Relaxed structures from a DFT study of Al on Si's site at the 90° Shockley partial in Si (Fd-3m)

They can include metastable forms and reference structures, such as a clean host or a free molecule. Learned potentials proposed many of the starting structures, and made any amorphous part.

The defect in the dipole's cell (AlSi575, charge +1), relaxed in r2SCAN:
576
Lattice="18.8602 -18.9094 0.0129 21.0645 18.9094 -0.0214 0 0 15.3992" pbc="T T T"
Si 19.643 -16.151 0.019
Si 21.835 -15.351 0.02
Si 15.066 -13 0.011
Si 21.736 -12.992 0.014
Si 17.29 -12.206 0.015
Si 23.924 -12.162 0.013
Si 10.547 -9.88 0.013
Si 17.26 -9.838 0.012
Si 23.898 -9.819 0.01
Si 19.486 -9.054 0.011
Si 19.519 -6.691 0.012
Si 26.127 -6.697 0.002
Si 8.264 -5.889 0.009
Si 15.068 -5.901 0.005
Si 21.747 -5.901 0.009
Si 28.34 -5.931 0.024
Si 28.382 -3.586 0.034
Si 15.168 -3.533 0.005
Si 21.855 -3.54 0.011
Si 3.687 -2.759 0.02
Si 17.44 -2.759 0.006
Si 24.088 -2.749 0.003
Si 17.739 -0.408 0.014
Si 1.087 0.394 0.03
Si 19.977 0.395 -0.004
Si 20.258 2.747 0.007
Si 26.992 2.709 -0.008
Si 34.03 2.705 0.004
Si 7.342 2.788 0.002
Si 13.745 2.892 0.017
Si 22.505 3.542 0.006
Si 36.24 3.54 0.011
Si 15.953 3.602 0.008
Si 29.342 5.824 0.034
Si 16.018 5.94 0.011
Si 22.619 5.902 0.005
Si 31.599 6.625 -0.009
Si 18.229 6.706 0.005
Si 24.863 6.676 0.007
Si 24.896 9.044 0.004
Si 11.644 9.064 -0.007
Si 18.253 9.054 0.008
Si 13.853 9.823 0.026
Si 20.462 9.846 0
Si 27.131 9.826 0.013
Si 20.428 12.204 -0.001
Si 27.107 12.202 0.001
Si 16.031 12.928 -0.005
Si 22.638 12.992 -0.004
Si 22.54 15.353 -0.006
Si 18.115 16.13 -0.007
Si 3.351 -0.4 0.081
Si 7.633 0.425 0.072
Si 29.273 3.439 0.084
Si 13.83 12.158 0.059
Si 30.598 -2.872 0.17
Si 13.35 0.61 0.263
Si 31.15 -0.637 0.679
Si 11.135 0.613 1.255
Si 33.354 -0.618 1.673
Si 11.721 -3.43 1.806
Si 10.578 2.865 1.761
Si 16.333 -16.147 1.945
Si 18.535 -15.348 1.947
Si 18.42 -12.989 1.938
Si 25.024 -12.96 1.924
Si 13.891 -12.262 1.934
Si 20.63 -12.2 1.937
Si 13.89 -9.868 1.928
Si 20.596 -9.841 1.934
Si 27.187 -9.818 1.909
Si 16.129 -9.067 1.938
Si 29.407 -9.094 1.929
Si 9.431 -9.048 1.94
Si 22.805 -9.042 1.936
Si 29.402 -6.773 1.935
Si 16.166 -6.689 1.941
Si 22.835 -6.69 1.934
Si 9.438 -6.643 1.929
Si 18.411 -5.91 1.938
Si 25.05 -5.907 1.928
Si 11.688 -5.83 1.869
Si 25.141 -3.554 1.93
Si 4.838 -3.537 1.949
Si 18.518 -3.544 1.942
Si 33.757 -2.907 1.935
Si 20.768 -2.753 1.932
Si 14.056 -2.705 1.909
Si 21.046 -0.4 1.916
Si 27.617 -0.425 1.885
Si 23.314 0.391 1.867
Si 37.716 0.401 1.919
Si 23.601 2.743 1.93
Si 4.079 2.759 1.935
Si 16.965 2.753 1.938
Si 32.722 3.376 1.915
Si 19.19 3.542 1.934
Si 25.883 3.492 1.927
Si 6.232 3.606 1.906
Si 12.712 3.727 1.921
Si 32.715 5.792 1.914
Si 19.299 5.899 1.931
Si 25.984 5.87 1.925
Si 12.735 6.036 1.932
Si 14.951 6.736 1.936
Si 21.522 6.694 1.929
Si 8.344 6.767 1.864
Si 28.263 9.035 1.943
Si 14.956 9.065 1.948
Si 21.56 9.056 1.929
Si 17.159 9.84 1.933
Si 23.784 9.843 1.926
Si 17.123 12.185 1.934
Si 23.761 12.21 1.925
Si 19.317 12.985 1.926
Si 25.984 13.006 1.926
Si 19.215 15.338 1.919
Si 21.405 16.14 1.918
Si 21.086 18.5 1.927
Si 31.601 -6.021 2.026
Si 27.357 -2.782 1.96
Si 7.063 -2.71 1.956
Si 14.529 -0.375 2.011
Si 4.483 0.411 2
Si 16.746 0.397 1.963
Si 30.359 2.656 2.032
Si 28.244 6.642 1.962
Si 31.58 -3.697 2.098
Si 6.794 -0.344 2.107
Si 29.815 0.339 2.322
Si 11.234 -0.346 3.462
Si 34.257 0.335 3.684
Si 9.472 3.682 3.696
Si 26.091 -9.068 3.841
Si 12.774 -9.038 3.845
Si 12.792 -6.638 3.824
Si 10.661 -2.653 3.754
Si 24.297 -0.402 3.825
Si 36.568 -0.417 3.789
Si 1.108 0.403 3.849
Si 26.515 0.371 3.777
Si 33.977 2.702 3.818
Si 13.683 2.78 3.828
Si 36.207 3.527 3.832
Si 9.45 6.007 3.767
Si 31.605 6.626 3.849
Si 24.874 6.684 3.845
Si 24.912 9.061 3.847
Si 27.149 12.255 3.848
Si 22.627 12.984 3.847
Si 22.524 15.341 3.842
Si 18.112 16.144 3.841
Si 19.652 -16.147 3.871
Si 21.84 -15.345 3.871
Si 15.06 -13.014 3.855
Si 21.733 -12.992 3.863
Si 17.284 -12.218 3.86
Si 23.928 -12.195 3.858
Si 10.546 -9.878 3.86
Si 17.26 -9.851 3.858
Si 23.89 -9.85 3.857
Si 19.485 -9.063 3.858
Si 19.52 -6.7 3.857
Si 26.094 -6.739 3.852
Si 28.31 -6.037 3.857
Si 15.053 -5.875 3.863
Si 21.744 -5.905 3.857
Si 8.326 -5.808 3.863
Si 28.332 -3.728 3.866
Si 34.82 -3.617 3.887
Si 15.127 -3.497 3.87
Si 21.85 -3.548 3.854
Si 8.315 -3.393 3.854
Si 3.662 -2.767 3.864
Si 24.075 -2.757 3.851
Si 17.419 -2.746 3.868
Si 3.339 -0.407 3.871
Si 17.722 -0.395 3.924
Si 13.429 0.422 3.903
Si 19.992 0.393 3.875
Si 20.263 2.747 3.86
Si 26.98 2.701 3.876
Si 7.298 2.891 3.857
Si 22.508 3.54 3.852
Si 15.899 3.55 3.857
Si 29.351 5.818 3.911
Si 15.994 5.904 3.861
Si 22.627 5.905 3.85
Si 18.209 6.683 3.854
Si 11.644 6.772 3.854
Si 18.242 9.035 3.854
Si 11.639 9.092 3.861
Si 13.86 9.811 3.882
Si 20.449 9.836 3.853
Si 27.149 9.865 3.857
Si 13.845 12.134 3.915
Si 20.419 12.194 3.851
Si 16.026 12.949 3.868
Si 30.468 -2.869 4.028
Si 29.323 3.416 3.985
Si 7.705 0.6 4.122
Si 29.91 -0.616 4.532
Si 9.908 0.604 5.124
Si 27.694 -0.611 5.526
Si 10.447 2.848 5.629
Si 11.711 -3.44 5.739
Si 33.415 -0.43 5.718
Si 37.701 0.393 5.706
Si 8.358 6.749 5.716
Si 21.105 18.508 5.744
Si 16.296 -16.156 5.784
Si 18.509 -15.36 5.791
Si 18.41 -12.999 5.788
Si 25.024 -12.945 5.797
Si 13.936 -12.213 5.781
Si 20.621 -12.21 5.788
Si 20.586 -9.852 5.786
Si 13.912 -9.836 5.769
Si 27.195 -9.827 5.762
Si 9.43 -9.053 5.787
Si 16.147 -9.053 5.781
Si 22.794 -9.06 5.781
Si 29.402 -9.064 5.796
Si 9.436 -6.652 5.784
Si 16.179 -6.684 5.778
Si 22.817 -6.712 5.783
Si 29.399 -6.741 5.804
Si 31.605 -6 5.846
Si 18.423 -5.908 5.781
Si 25.028 -5.942 5.777
Si 11.682 -5.837 5.762
Si 25.09 -3.605 5.781
Si 4.823 -3.549 5.78
Si 18.532 -3.548 5.781
Si 27.3 -2.894 5.772
Si 20.781 -2.753 5.781
Si 33.707 -2.794 5.787
Si 7.035 -2.711 5.771
Si 14.017 -2.7 5.818
Si 21.066 -0.402 5.792
Si 4.324 0.406 5.822
Si 16.585 0.403 5.847
Si 23.304 0.402 5.774
Si 16.947 2.747 5.786
Si 4.086 2.771 5.783
Si 23.595 2.754 5.781
Si 19.178 3.535 5.777
Si 25.869 3.525 5.78
Si 32.856 3.501 5.782
Si 6.243 3.629 5.801
Si 12.659 3.582 5.755
Si 12.703 5.928 5.765
Si 19.295 5.896 5.779
Si 25.972 5.893 5.778
Si 32.778 5.876 5.772
Si 14.917 6.691 5.787
Si 21.521 6.687 5.774
Si 28.228 6.663 5.806
Si 14.941 9.031 5.802
Si 21.558 9.049 5.775
Si 28.257 9.049 5.785
Si 17.149 9.811 5.78
Si 23.782 9.835 5.772
Si 17.126 12.154 5.777
Si 23.756 12.2 5.769
Si 19.312 12.985 5.773
Si 25.976 12.997 5.769
Si 19.218 15.344 5.767
Si 21.409 16.145 5.768
Si 31.579 -3.676 5.902
Si 6.532 -0.377 5.883
Si 14.264 -0.338 5.948
Si 30.628 2.679 5.885
Si 31.23 0.371 6.181
Si 9.816 -0.377 7.309
Si 26.78 0.334 7.545
Si 10.413 -2.685 7.597
Si 24.457 -0.407 7.642
Si 34.518 0.37 7.606
Si 9.468 3.674 7.588
Si 9.442 5.998 7.643
Si 19.648 -16.15 7.713
Si 21.838 -15.35 7.717
Si 15.067 -13 7.713
Si 21.738 -12.991 7.713
Si 17.29 -12.206 7.714
Si 23.925 -12.161 7.712
Si 10.548 -9.87 7.715
Si 17.26 -9.839 7.711
Si 23.899 -9.818 7.709
Si 12.783 -9.058 7.696
Si 19.486 -9.054 7.711
Si 26.108 -9.036 7.687
Si 12.814 -6.672 7.674
Si 19.519 -6.691 7.712
Si 26.129 -6.695 7.702
Si 8.264 -5.887 7.708
Si 15.069 -5.9 7.705
Si 21.747 -5.901 7.709
Si 28.342 -5.927 7.724
Si 28.386 -3.582 7.734
Si 34.809 -3.633 7.687
Si 8.19 -3.514 7.698
Si 15.168 -3.533 7.705
Si 21.855 -3.54 7.71
Si 3.687 -2.758 7.72
Si 17.44 -2.759 7.705
Si 24.089 -2.75 7.703
Si 17.738 -0.408 7.714
Si 36.727 -0.411 7.663
Si 1.089 0.395 7.728
Si 19.976 0.395 7.696
Si 20.252 2.746 7.703
Si 27.019 2.697 7.666
Si 34.008 2.705 7.716
Si 7.343 2.788 7.702
Si 13.743 2.892 7.718
Si 29.333 3.43 7.734
Si 22.496 3.543 7.7
Si 36.224 3.543 7.702
Si 15.951 3.602 7.709
Si 29.357 5.829 7.718
Si 16.017 5.938 7.712
Si 22.616 5.903 7.702
Si 31.607 6.637 7.698
Si 11.647 6.74 7.685
Si 18.228 6.706 7.705
Si 24.859 6.68 7.703
Si 24.894 9.048 7.7
Si 11.644 9.064 7.693
Si 18.253 9.053 7.707
Si 13.853 9.823 7.726
Si 20.46 9.846 7.7
Si 27.127 9.836 7.707
Si 20.428 12.204 7.697
Si 27.105 12.209 7.697
Si 16.026 12.939 7.691
Si 22.638 12.993 7.695
Si 22.542 15.353 7.692
Si 18.109 16.132 7.69
Si 3.352 -0.4 7.78
Si 7.633 0.425 7.772
Si 13.83 12.157 7.758
Si 30.6 -2.847 7.861
Si 13.35 0.609 7.963
Si 31.138 -0.601 8.373
Si 11.135 0.614 8.956
Si 33.348 -0.606 9.371
Si 11.722 -3.429 9.506
Si 10.578 2.865 9.461
Si 16.338 -16.146 9.633
Si 18.539 -15.347 9.638
Si 18.422 -12.989 9.637
Si 25.025 -12.959 9.623
Si 13.893 -12.26 9.636
Si 20.631 -12.199 9.635
Si 13.891 -9.867 9.628
Si 20.597 -9.841 9.633
Si 27.188 -9.817 9.608
Si 16.13 -9.066 9.638
Si 29.407 -9.092 9.628
Si 9.432 -9.046 9.641
Si 22.806 -9.041 9.634
Si 29.402 -6.77 9.636
Si 16.166 -6.689 9.64
Si 22.836 -6.689 9.634
Si 9.438 -6.642 9.629
Si 18.412 -5.909 9.637
Si 25.052 -5.906 9.627
Si 11.688 -5.829 9.569
Si 25.143 -3.553 9.631
Si 4.839 -3.537 9.648
Si 18.519 -3.543 9.641
Si 33.752 -2.898 9.632
Si 20.769 -2.752 9.632
Si 14.057 -2.705 9.609
Si 21.048 -0.399 9.614
Si 27.62 -0.424 9.591
Si 23.319 0.39 9.565
Si 37.717 0.401 9.613
Si 23.604 2.743 9.609
Si 4.08 2.759 9.633
Si 16.966 2.753 9.638
Si 32.725 3.38 9.636
Si 19.191 3.542 9.634
Si 25.886 3.495 9.601
Si 6.232 3.607 9.605
Si 12.712 3.727 9.622
Si 32.716 5.796 9.621
Si 19.3 5.899 9.63
Si 25.984 5.873 9.615
Si 12.735 6.036 9.632
Si 28.242 6.65 9.647
Si 14.951 6.736 9.636
Si 21.523 6.694 9.628
Si 8.345 6.768 9.564
Si 28.262 9.04 9.627
Si 14.956 9.066 9.647
Si 21.56 9.056 9.627
Si 17.158 9.841 9.63
Si 23.785 9.844 9.625
Si 17.123 12.186 9.626
Si 23.761 12.21 9.623
Si 19.317 12.985 9.623
Si 25.985 13.006 9.626
Si 19.216 15.339 9.614
Si 21.405 16.141 9.615
Si 21.087 18.5 9.624
Si 31.599 -6.011 9.72
Si 27.36 -2.78 9.66
Si 7.064 -2.71 9.656
Si 14.529 -0.375 9.711
Si 4.484 0.411 9.7
Si 16.746 0.397 9.662
Si 30.36 2.663 9.721
Si 31.574 -3.685 9.792
Si 6.795 -0.344 9.806
Si 29.815 0.349 10.037
Si 11.235 -0.346 11.162
Si 34.262 0.334 11.388
Si 9.471 3.682 11.397
Si 26.092 -9.066 11.54
Si 12.773 -9.038 11.545
Si 12.792 -6.638 11.524
Si 10.661 -2.653 11.454
Si 24.303 -0.399 11.525
Si 36.571 -0.419 11.484
Si 1.107 0.402 11.546
Si 26.52 0.381 11.479
Si 26.959 2.718 11.549
Si 34.01 2.707 11.523
Si 13.685 2.781 11.528
Si 22.519 3.538 11.544
Si 36.231 3.527 11.521
Si 22.63 5.904 11.547
Si 9.45 6.007 11.466
Si 24.876 6.682 11.542
Si 24.913 9.059 11.545
Si 20.42 12.194 11.549
Si 27.15 12.249 11.546
Si 22.628 12.982 11.546
Si 22.524 15.341 11.541
Si 18.116 16.142 11.537
Si 19.65 -16.147 11.567
Si 21.84 -15.345 11.569
Si 15.062 -13.013 11.556
Si 21.733 -12.992 11.562
Si 17.287 -12.216 11.559
Si 23.928 -12.194 11.558
Si 10.546 -9.883 11.562
Si 17.262 -9.848 11.558
Si 23.891 -9.848 11.556
Si 19.487 -9.061 11.557
Si 19.522 -6.699 11.557
Si 26.095 -6.736 11.552
Si 28.312 -6.031 11.558
Si 15.053 -5.875 11.563
Si 21.746 -5.904 11.556
Si 8.326 -5.81 11.563
Si 28.334 -3.721 11.569
Si 34.825 -3.623 11.577
Si 15.128 -3.496 11.57
Si 21.852 -3.546 11.553
Si 8.315 -3.394 11.554
Si 3.663 -2.769 11.564
Si 24.077 -2.754 11.551
Si 17.42 -2.746 11.567
Si 3.339 -0.408 11.57
Si 17.724 -0.395 11.623
Si 13.43 0.422 11.602
Si 19.995 0.394 11.573
Si 20.271 2.747 11.555
Si 7.297 2.891 11.557
Si 29.265 3.451 11.63
Si 15.901 3.551 11.558
Si 29.333 5.831 11.588
Si 15.995 5.904 11.56
Si 31.599 6.62 11.555
Si 18.211 6.684 11.553
Si 11.644 6.772 11.553
Si 18.243 9.036 11.551
Si 11.639 9.094 11.56
Si 13.86 9.815 11.579
Si 20.451 9.835 11.552
Si 27.153 9.858 11.553
Si 13.843 12.14 11.611
Si 16.029 12.945 11.561
Si 30.472 -2.863 11.724
Si 7.705 0.6 11.821
Si 29.939 -0.604 12.251
Si 9.908 0.604 12.823
Si 27.71 -0.592 13.231
Si 10.448 2.849 13.329
Si 11.711 -3.44 13.438
Si 33.438 -0.47 13.419
Si 37.702 0.391 13.407
Si 8.358 6.749 13.416
Si 21.105 18.508 13.444
Si 16.3 -16.157 13.484
Si 18.513 -15.362 13.49
Si 18.409 -13 13.488
Si 25.023 -12.945 13.497
Si 13.937 -12.205 13.48
Si 20.621 -12.211 13.488
Si 20.586 -9.852 13.486
Si 13.917 -9.829 13.469
Si 27.194 -9.826 13.462
Si 9.429 -9.057 13.487
Si 22.795 -9.059 13.48
Si 29.403 -9.063 13.495
Si 16.15 -9.049 13.48
Si 9.436 -6.655 13.484
Si 16.181 -6.68 13.478
Si 22.818 -6.71 13.483
Si 29.399 -6.739 13.504
Si 31.607 -5.998 13.545
Si 18.424 -5.907 13.481
Si 25.029 -5.937 13.477
Si 11.681 -5.839 13.462
Si 4.823 -3.553 13.48
Si 25.095 -3.599 13.481
Si 18.533 -3.546 13.48
Si 27.304 -2.878 13.472
Si 20.782 -2.751 13.48
Si 33.728 -2.822 13.487
Si 7.034 -2.712 13.47
Si 14.017 -2.7 13.518
Si 21.067 -0.4 13.491
Si 4.323 0.405 13.522
Si 16.587 0.403 13.546
Si 23.305 0.404 13.473
Si 16.954 2.748 13.485
Si 4.082 2.771 13.483
Si 23.598 2.756 13.48
Si 19.187 3.535 13.477
Si 25.869 3.526 13.478
Si 32.912 3.494 13.47
Si 6.241 3.628 13.501
Si 12.659 3.583 13.455
Si 12.704 5.929 13.464
Si 19.298 5.896 13.478
Si 25.971 5.893 13.478
Si 32.789 5.865 13.469
Si 14.918 6.693 13.485
Si 21.525 6.685 13.474
Si 28.229 6.657 13.506
Si 14.94 9.034 13.5
Si 21.56 9.048 13.474
Si 28.257 9.043 13.486
Si 17.151 9.81 13.478
Si 23.786 9.831 13.472
Si 17.127 12.153 13.475
Si 23.756 12.198 13.468
Si 19.314 12.984 13.472
Si 25.978 12.991 13.469
Si 19.218 15.343 13.466
Si 21.411 16.144 13.466
Si 31.582 -3.672 13.6
Si 6.531 -0.377 13.583
Si 14.266 -0.338 13.647
Al 30.594 2.681 13.572
Si 31.297 0.329 13.908
Si 9.816 -0.377 15.009
Si 26.773 0.345 15.246
Si 10.413 -2.686 15.296
Si 24.455 -0.405 15.343
Si 34.525 0.363 15.306
Si 9.467 3.674 15.287
Si 9.441 5.998 15.343
Si 12.781 -9.06 15.395
Si 26.106 -9.037 15.387
Si 12.813 -6.673 15.374
Si 34.817 -3.648 15.393
Si 8.189 -3.515 15.398
Si 36.731 -0.415 15.367
Si 11.647 6.74 15.384
